Relaxed structures from a DFT study of RuCp2 adsorbed on hydroxylated bixbyite Y2O3(111), with 3.1 bridging OH per nm²

They can include metastable forms and reference structures, such as a clean host or a free molecule. Learned potentials proposed many of the starting structures, and made any amorphous part.

A slab (C10H22O78RuY48), relaxed in r2SCAN+rVV10 with the first 49 atoms held:
159
Lattice="14.9658 0 0 -7.4829 12.9608 0 0 0 32" pbc="T T F"
H -1.825 3.313 5.002
H 5.525 9.718 5.001
H -3.696 12.884 5
H 0.259 6.599 5.153
H -1.896 9.438 5.152
H 1.629 9.884 5.155
O -1.912 3.443 5.949
O 5.454 9.578 5.948
O -3.539 12.895 5.947
O 0.044 6.606 6.089
O -1.782 9.615 6.089
O 1.737 9.692 6.09
O 3.625 6.319 6.573
O -3.821 6.657 6.573
O 0.195 12.936 6.573
O 10.947 0.073 6.771
O 9.253 3.142 6.771
O 2.075 3.438 6.77
O 5.58 3.372 6.772
O 7.615 6.438 6.772
O 9.425 9.44 6.77
Y -1.958 5.545 7.085
Y 3.656 8.487 7.086
Y -1.699 11.879 7.085
Y 3.739 2.058 7.239
Y 7.326 2.067 7.162
Y 11.31 2.204 7.24
Y 9.509 5.306 7.162
Y 5.612 5.577 7.162
Y 7.397 8.688 7.24
Y 1.765 5.472 7.426
Y -0.001 8.637 7.362
Y -3.624 8.691 7.426
Y 1.857 11.748 7.427
Y 0.221 2.395 7.503
Y -5.519 11.567 7.505
Y 5.295 11.95 7.504
O 1.839 0.818 7.775
O 13.335 1.179 7.775
O 7.274 10.954 7.776
O 5.481 0.798 8.087
O 11.531 4.343 8.086
O -0.264 4.528 8.118
O 5.435 7.81 8.087
O 3.69 10.464 8.118
O -3.429 10.92 8.118
O -1.657 7.545 8.301
O 1.773 7.75 8.301
O -0.12 10.617 8.302
O 7.572 2.314 9.308
O 5.702 5.242 9.309
O 9.17 5.394 9.308
O 11.027 1.925 9.478
O 3.64 2.445 9.478
O 7.78 8.58 9.478
O 2.045 5.157 9.644
O -4.044 8.607 9.643
O 1.991 12.149 9.644
O 0.228 2.147 9.734
O -5.735 11.686 9.735
O 5.507 12.081 9.734
Y 2.101 0.945 10.113
Y 13.094 1.341 10.113
Y 7.255 10.664 10.111
Y 5.615 1.344 10.187
Y 10.991 4.188 10.188
Y 5.839 7.42 10.188
Y 0.006 4.321 10.324
Y -3.739 10.79 10.327
Y 3.734 10.801 10.323
Y 7.482 4.317 10.361
Y 9.131 1.214 10.486
Y 3.971 4.443 10.488
Y 1.874 7.298 10.538
Y 9.344 7.293 10.49
Y -2.111 7.683 10.532
Y 0.22 10.929 10.538
O -0.224 6.484 10.904
O 1.978 9.524 10.915
O -1.757 9.905 10.912
O 4.026 0.025 11.012
O 12.93 3.469 11.012
O 5.494 9.459 11.007
O 7.185 0.062 11.183
O 11.307 6.183 11.185
O 3.943 6.705 11.19
O 5.782 3.231 11.394
O 9.273 3.388 11.393
O 7.387 6.331 11.396
O 13.181 0.862 12.356
O 1.643 1.109 12.354
O 7.625 10.979 12.353
O 0.272 4.124 12.536
O -4.048 10.663 12.536
O 3.785 11.133 12.531
O 9.537 0.825 12.588
O 3.432 4.29 12.588
O 9.477 7.839 12.591
O -1.859 7.789 12.816
O 0.188 10.644 12.841
O 1.636 7.47 12.852
Y -0.219 6.243 13.139
Y -1.762 3.154 13.218
Y 2.183 9.679 13.159
Y 5.639 9.857 13.207
Y -1.983 9.996 13.168
Y -3.863 12.903 13.218
Y -7.481 12.958 13.29
Y 3.647 6.435 13.42
Y -3.739 6.577 13.422
Y 0.083 12.905 13.406
Y 9.354 3.05 13.545
Y 5.448 3.333 13.545
Y 7.641 6.572 13.547
Y 11.316 0.141 13.582
Y 1.952 3.085 13.578
Y 9.186 9.723 13.582
O 7.346 2.192 13.92
O -2.065 5.193 13.882
O 9.386 5.26 13.926
O 5.702 5.503 13.932
O 4.02 8.579 13.889
O -1.946 12.146 13.888
O 3.811 1.97 14.1
O 11.353 2.309 14.103
O 7.286 8.674 14.102
H 0.16 8.599 14.483
O -0.048 2.031 14.567
O 5.745 11.894 14.57
O -5.696 11.985 14.567
O 1.895 5.216 14.713
O -3.887 8.722 14.685
O 2.009 11.95 14.672
H -0.284 2.038 15.498
C -0.249 8.658 15.482
H 5.861 11.682 15.5
H -5.57 12.181 15.499
H -3.632 8.744 15.611
H 1.849 11.643 15.57
H 1.811 5.394 15.653
H -0.715 10.85 15.73
H 3.543 9.28 15.973
C -0.709 9.848 16.141
H -0.259 6.507 16.154
C -0.47 7.548 16.358
C 3.07 9.229 16.949
H 3.139 7.03 17.338
Ru 0.916 8.942 17.288
C -1.205 9.465 17.424
H 2.609 11.355 17.505
C -1.06 8.051 17.557
C 2.854 8.017 17.671
C 2.571 10.303 17.748
H -1.618 10.134 18.163
H -1.344 7.461 18.414
C 2.225 8.339 18.913
C 2.048 9.756 18.96
H 1.937 7.638 19.682
H 1.605 10.315 19.77

A slab (C10H22O78RuY48), relaxed in r2SCAN+rVV10 with the first 49 atoms held:
159
Lattice="14.9658 0 0 -7.4829 12.9608 0 0 0 32" pbc="T T F"
H -1.825 3.313 5.002
H 5.525 9.718 5.001
H -3.696 12.884 5
H 0.259 6.599 5.153
H -1.896 9.438 5.152
H 1.629 9.884 5.155
O -1.912 3.443 5.949
O 5.454 9.578 5.948
O -3.539 12.895 5.947
O 0.044 6.606 6.089
O -1.782 9.615 6.089
O 1.737 9.692 6.09
O 3.625 6.319 6.573
O -3.821 6.657 6.573
O 0.195 12.936 6.573
O 10.947 0.073 6.771
O 9.253 3.142 6.771
O 2.075 3.438 6.77
O 5.58 3.372 6.772
O 7.615 6.438 6.772
O 9.425 9.44 6.77
Y -1.958 5.545 7.085
Y 3.656 8.487 7.086
Y -1.699 11.879 7.085
Y 3.739 2.058 7.239
Y 7.326 2.067 7.162
Y 11.31 2.204 7.24
Y 9.509 5.306 7.162
Y 5.612 5.577 7.162
Y 7.397 8.688 7.24
Y 1.765 5.472 7.426
Y -0.001 8.637 7.362
Y -3.624 8.691 7.426
Y 1.857 11.748 7.427
Y 0.221 2.395 7.503
Y -5.519 11.567 7.505
Y 5.295 11.95 7.504
O 1.839 0.818 7.775
O 13.335 1.179 7.775
O 7.274 10.954 7.776
O 5.481 0.798 8.087
O 11.531 4.343 8.086
O -0.264 4.528 8.118
O 5.435 7.81 8.087
O 3.69 10.464 8.118
O -3.429 10.92 8.118
O -1.657 7.545 8.301
O 1.773 7.75 8.301
O -0.12 10.617 8.302
O 7.569 2.314 9.302
O 5.706 5.242 9.301
O 9.17 5.389 9.3
O 11.036 1.93 9.475
O 3.64 2.433 9.475
O 7.771 8.587 9.473
O 2.039 5.15 9.642
O -4.045 8.617 9.64
O 2.002 12.147 9.641
O 0.232 2.154 9.74
O -5.734 11.681 9.741
O 5.501 12.081 9.74
Y 2.102 0.942 10.116
Y 13.097 1.346 10.116
Y 7.249 10.664 10.117
Y 5.62 1.333 10.188
Y 10.996 4.194 10.187
Y 5.831 7.421 10.187
Y 0.007 4.324 10.336
Y -3.742 10.789 10.339
Y 3.733 10.798 10.335
Y 7.482 4.315 10.355
Y 9.136 1.223 10.468
Y 3.977 4.432 10.468
Y 1.878 7.271 10.531
Y 9.332 7.294 10.462
Y -2.13 7.7 10.525
Y 0.246 10.945 10.527
O -0.252 6.502 10.903
O 1.977 9.491 10.908
O -1.731 9.926 10.904
O 4.026 0.01 11.018
O 12.941 3.48 11.019
O 5.483 9.461 11.017
O 7.198 0.068 11.176
O 11.302 6.193 11.17
O 3.947 6.691 11.178
O 5.789 3.221 11.382
O 9.276 3.396 11.381
O 7.38 6.328 11.38
O 13.194 0.876 12.351
O 1.648 1.1 12.352
O 7.611 10.982 12.354
O 9.447 7.848 12.542
O 9.554 0.847 12.553
O 0.282 4.18 12.575
O 3.442 4.261 12.55
O -4.01 10.627 12.579
O 3.736 11.114 12.564
O -1.914 7.839 12.839
O 0.251 10.681 12.843
O 1.644 7.39 12.853
Y -0.285 6.306 13.123
Y 2.167 9.581 13.142
Y -1.888 10.051 13.136
Y -1.751 3.176 13.227
Y 5.61 9.856 13.223
Y -3.859 12.888 13.226
Y -7.481 12.959 13.29
Y 3.682 6.389 13.425
Y 11.165 6.576 13.415
Y 0.114 12.944 13.42
Y 9.362 3.054 13.531
Y 5.452 3.317 13.533
Y 7.632 6.575 13.53
Y 11.318 0.166 13.571
Y 1.975 3.08 13.576
Y 9.16 9.704 13.58
O 7.356 2.204 13.913
O -2.096 5.219 13.885
O 9.368 5.258 13.906
O 5.721 5.481 13.913
O 4.01 8.542 13.885
O -1.919 12.17 13.874
O 3.822 1.952 14.096
O 11.364 2.334 14.089
O 7.257 8.668 14.091
O -0.041 2.038 14.564
O 5.739 11.905 14.565
O -5.698 11.974 14.568
O -4.212 8.49 14.841
O 2.013 12.265 14.798
O 2.204 5.074 14.854
H -0.268 2.05 15.498
H 5.846 11.705 15.499
H -5.585 12.17 15.501
H 1.184 6.955 15.723
H 1.985 12.115 15.745
H 2.273 5.065 15.811
H -1.526 7.061 15.763
C 0.58 7.844 15.843
H -4.155 8.422 15.797
C -0.853 7.904 15.856
C 1.08 9.182 15.991
C -1.234 9.28 16.007
H 2.127 9.454 16.048
H -2.246 9.658 16.061
C -0.042 10.066 16.095
H -0.012 11.139 16.198
Ru -0.089 8.651 17.745
H 1.018 6.446 19.307
H -1.657 6.782 19.349
C 0.499 7.385 19.416
C -0.918 7.563 19.439
C 1.108 8.668 19.563
H 2.169 8.867 19.584
C -1.183 8.957 19.602
H -2.159 9.414 19.657
C 0.068 9.64 19.68
H 0.204 10.703 19.806

A slab (C10H22O78RuY48), relaxed in r2SCAN+rVV10 with the first 49 atoms held:
159
Lattice="14.9658 0 0 -7.4829 12.9608 0 0 0 32" pbc="T T F"
H -1.825 3.313 5.002
H 5.525 9.718 5.001
H -3.696 12.884 5
H 0.259 6.599 5.153
H -1.896 9.438 5.152
H 1.629 9.884 5.155
O -1.912 3.443 5.949
O 5.454 9.578 5.948
O -3.539 12.895 5.947
O 0.044 6.606 6.089
O -1.782 9.615 6.089
O 1.737 9.692 6.09
O 3.625 6.319 6.573
O -3.821 6.657 6.573
O 0.195 12.936 6.573
O 10.947 0.073 6.771
O 9.253 3.142 6.771
O 2.075 3.438 6.77
O 5.58 3.372 6.772
O 7.615 6.438 6.772
O 9.425 9.44 6.77
Y -1.958 5.545 7.085
Y 3.656 8.487 7.086
Y -1.699 11.879 7.085
Y 3.739 2.058 7.239
Y 7.326 2.067 7.162
Y 11.31 2.204 7.24
Y 9.509 5.306 7.162
Y 5.612 5.577 7.162
Y 7.397 8.688 7.24
Y 1.765 5.472 7.426
Y -0.001 8.637 7.362
Y -3.624 8.691 7.426
Y 1.857 11.748 7.427
Y 0.221 2.395 7.503
Y -5.519 11.567 7.505
Y 5.295 11.95 7.504
O 1.839 0.818 7.775
O 13.335 1.179 7.775
O 7.274 10.954 7.776
O 5.481 0.798 8.087
O 11.531 4.343 8.086
O -0.264 4.528 8.118
O 5.435 7.81 8.087
O 3.69 10.464 8.118
O -3.429 10.92 8.118
O -1.657 7.545 8.301
O 1.773 7.75 8.301
O -0.12 10.617 8.302
O 7.573 2.312 9.309
O 5.707 5.239 9.308
O 9.174 5.396 9.309
O 11.026 1.926 9.479
O 3.642 2.443 9.477
O 7.783 8.582 9.478
O 2.048 5.152 9.643
O -4.037 8.607 9.644
O 1.99 12.149 9.644
O 0.228 2.148 9.734
O -5.737 11.686 9.735
O 5.507 12.081 9.735
Y 2.1 0.948 10.11
Y 13.094 1.343 10.113
Y 7.254 10.664 10.114
Y 5.617 1.342 10.188
Y 10.992 4.187 10.187
Y 5.842 7.42 10.188
Y 0.004 4.324 10.327
Y -3.742 10.79 10.323
Y 3.735 10.802 10.323
Y 7.484 4.317 10.361
Y 9.13 1.213 10.489
Y 3.975 4.441 10.49
Y 1.882 7.288 10.531
Y 9.347 7.297 10.488
Y -2.095 7.683 10.538
Y 0.221 10.931 10.537
O -0.22 6.483 10.912
O 1.977 9.521 10.903
O -1.758 9.907 10.915
O 4.024 0.025 11.008
O 12.929 3.47 11.012
O 5.494 9.459 11.012
O 7.184 0.058 11.19
O 11.316 6.187 11.185
O 3.955 6.696 11.185
O 5.787 3.228 11.396
O 9.274 3.388 11.395
O 7.393 6.332 11.394
O 13.182 0.864 12.354
O 1.642 1.11 12.353
O 7.626 10.98 12.357
O 0.27 4.12 12.536
O -4.055 10.668 12.531
O 3.775 11.13 12.534
O 9.532 0.822 12.589
O 3.436 4.285 12.591
O 9.483 7.843 12.59
O 1.665 7.452 12.813
O -1.833 7.799 12.843
O 0.192 10.638 12.85
Y 2.184 9.648 13.136
Y -1.762 3.16 13.218
Y -0.185 6.242 13.17
Y 5.63 9.854 13.217
Y -1.993 10.008 13.16
Y -3.876 12.912 13.208
Y -0.001 -0.001 13.29
Y 3.653 6.431 13.421
Y -3.736 6.576 13.408
Y 0.085 12.896 13.42
Y 9.353 3.048 13.546
Y 5.451 3.327 13.547
Y 7.645 6.571 13.546
Y 11.316 0.143 13.578
Y 1.95 3.09 13.582
Y 9.182 9.727 13.583
O 7.347 2.183 13.932
O -2.064 5.199 13.888
O 9.393 5.262 13.922
O 5.715 5.494 13.926
O 4.015 8.573 13.883
O -1.959 12.15 13.89
O 3.808 1.968 14.102
O 11.352 2.311 14.1
O 7.287 8.673 14.103
H -0.015 8.804 14.478
O -0.05 2.031 14.567
O 5.746 11.899 14.567
O -5.693 11.985 14.57
O 1.87 5.231 14.684
O -3.87 8.731 14.68
O 2.017 11.982 14.707
H -0.283 2.043 15.499
C 0.154 8.412 15.472
H 5.858 11.691 15.498
H -5.567 12.193 15.5
H 1.724 5.443 15.61
H -3.558 8.749 15.589
H 1.904 11.788 15.641
H -1.566 6.988 15.763
H -2.172 11.455 15.991
H 2.088 9.392 16.096
C -0.672 7.455 16.152
C 1.262 8.731 16.32
C -1.872 11.077 16.964
Ru -0.594 9.318 17.292
H 0.041 12.186 17.292
C -0.073 7.196 17.422
C 1.117 7.978 17.524
H -3.507 9.669 17.577
C -0.683 11.469 17.65
C -2.559 10.139 17.795
H -0.456 6.522 18.173
H 1.794 8 18.364
C -0.635 10.778 18.9
C -1.798 9.953 18.989
H 0.138 10.868 19.647
H -2.057 9.309 19.815

A slab (C10H22O78RuY48), relaxed in r2SCAN+rVV10 with the first 49 atoms held:
159
Lattice="14.9658 0 0 -7.4829 12.9608 0 0 0 32" pbc="T T F"
H -1.825 3.313 5.002
H 5.525 9.718 5.001
H -3.696 12.884 5
H 0.259 6.599 5.153
H -1.896 9.438 5.152
H 1.629 9.884 5.155
O -1.912 3.443 5.949
O 5.454 9.578 5.948
O -3.539 12.895 5.947
O 0.044 6.606 6.089
O -1.782 9.615 6.089
O 1.737 9.692 6.09
O 3.625 6.319 6.573
O -3.821 6.657 6.573
O 0.195 12.936 6.573
O 10.947 0.073 6.771
O 9.253 3.142 6.771
O 2.075 3.438 6.77
O 5.58 3.372 6.772
O 7.615 6.438 6.772
O 9.425 9.44 6.77
Y -1.958 5.545 7.085
Y 3.656 8.487 7.086
Y -1.699 11.879 7.085
Y 3.739 2.058 7.239
Y 7.326 2.067 7.162
Y 11.31 2.204 7.24
Y 9.509 5.306 7.162
Y 5.612 5.577 7.162
Y 7.397 8.688 7.24
Y 1.765 5.472 7.426
Y -0.001 8.637 7.362
Y -3.624 8.691 7.426
Y 1.857 11.748 7.427
Y 0.221 2.395 7.503
Y -5.519 11.567 7.505
Y 5.295 11.95 7.504
O 1.839 0.818 7.775
O 13.335 1.179 7.775
O 7.274 10.954 7.776
O 5.481 0.798 8.087
O 11.531 4.343 8.086
O -0.264 4.528 8.118
O 5.435 7.81 8.087
O 3.69 10.464 8.118
O -3.429 10.92 8.118
O -1.657 7.545 8.301
O 1.773 7.75 8.301
O -0.12 10.617 8.302
O 7.569 2.316 9.301
O 5.706 5.242 9.301
O 9.17 5.389 9.3
O 11.037 1.931 9.475
O 3.64 2.433 9.475
O 7.771 8.587 9.473
O 2.039 5.149 9.642
O -4.043 8.617 9.64
O 2.003 12.148 9.641
O 0.233 2.153 9.74
O -5.734 11.679 9.742
O 5.501 12.082 9.741
Y 2.102 0.942 10.116
Y 13.097 1.346 10.116
Y 7.249 10.664 10.117
Y 5.62 1.333 10.188
Y 10.996 4.195 10.187
Y 5.831 7.421 10.188
Y 0.006 4.324 10.336
Y -3.741 10.788 10.34
Y 3.734 10.799 10.336
Y 7.482 4.316 10.355
Y 9.136 1.224 10.466
Y 3.977 4.432 10.467
Y 1.878 7.269 10.529
Y 9.333 7.294 10.462
Y -2.129 7.699 10.527
Y 0.249 10.947 10.526
O -0.253 6.502 10.904
O 1.979 9.49 10.907
O -1.727 9.926 10.903
O 4.026 0.009 11.019
O 12.94 3.48 11.019
O 5.482 9.462 11.017
O 7.199 0.069 11.174
O 11.303 6.193 11.172
O 3.947 6.69 11.177
O 5.789 3.221 11.382
O 9.276 3.397 11.38
O 7.38 6.329 11.38
O 13.195 0.877 12.352
O 1.648 1.097 12.352
O 7.61 10.98 12.354
O 9.557 0.849 12.549
O 9.448 7.848 12.542
O 0.281 4.177 12.572
O 3.442 4.26 12.551
O -4.006 10.623 12.582
O 3.733 11.114 12.569
O 1.645 7.389 12.85
O -1.913 7.84 12.844
O 0.258 10.686 12.843
Y -0.282 6.302 13.126
Y 2.168 9.574 13.139
Y -1.879 10.054 13.133
Y -1.75 3.175 13.226
Y 5.61 9.855 13.224
Y -3.858 12.886 13.227
Y -7.481 12.958 13.291
Y 3.682 6.387 13.424
Y 11.167 6.576 13.419
Y 0.117 12.95 13.419
Y 9.363 3.056 13.531
Y 5.452 3.317 13.532
Y 7.632 6.574 13.53
Y 11.315 0.168 13.574
Y 1.974 3.078 13.574
Y 9.16 9.702 13.581
O 7.356 2.208 13.91
O -2.094 5.218 13.886
O 9.369 5.258 13.907
O 5.72 5.48 13.912
O 4.011 8.538 13.882
O -1.915 12.172 13.874
O 3.822 1.95 14.095
O 11.365 2.336 14.089
O 7.257 8.667 14.091
O -0.04 2.037 14.565
O 5.739 11.904 14.566
O -5.698 11.973 14.568
O 2.186 5.077 14.843
O 2.004 12.305 14.813
O -4.23 8.479 14.855
H -0.266 2.048 15.498
H 5.849 11.706 15.5
H -5.58 12.167 15.501
H 2.217 5.07 15.803
H -1.337 6.968 15.774
H 1.376 7.065 15.77
H -4.211 8.39 15.811
H 1.962 12.17 15.762
C -0.724 7.859 15.857
C 0.709 7.909 15.87
C -1.212 9.204 15.975
C 1.102 9.283 16
H -2.254 9.495 16.002
H 2.123 9.637 16.067
C -0.086 10.081 16.067
H -0.14 11.155 16.149
Ru -0.056 8.698 17.744
H -1.207 6.545 19.343
H 1.475 6.838 19.397
C -0.672 7.477 19.438
C 0.747 7.632 19.464
C -1.26 8.773 19.556
H -2.317 8.99 19.569
C 1.036 9.024 19.599
H 2.019 9.465 19.649
C -0.204 9.73 19.657
H -0.323 10.797 19.759
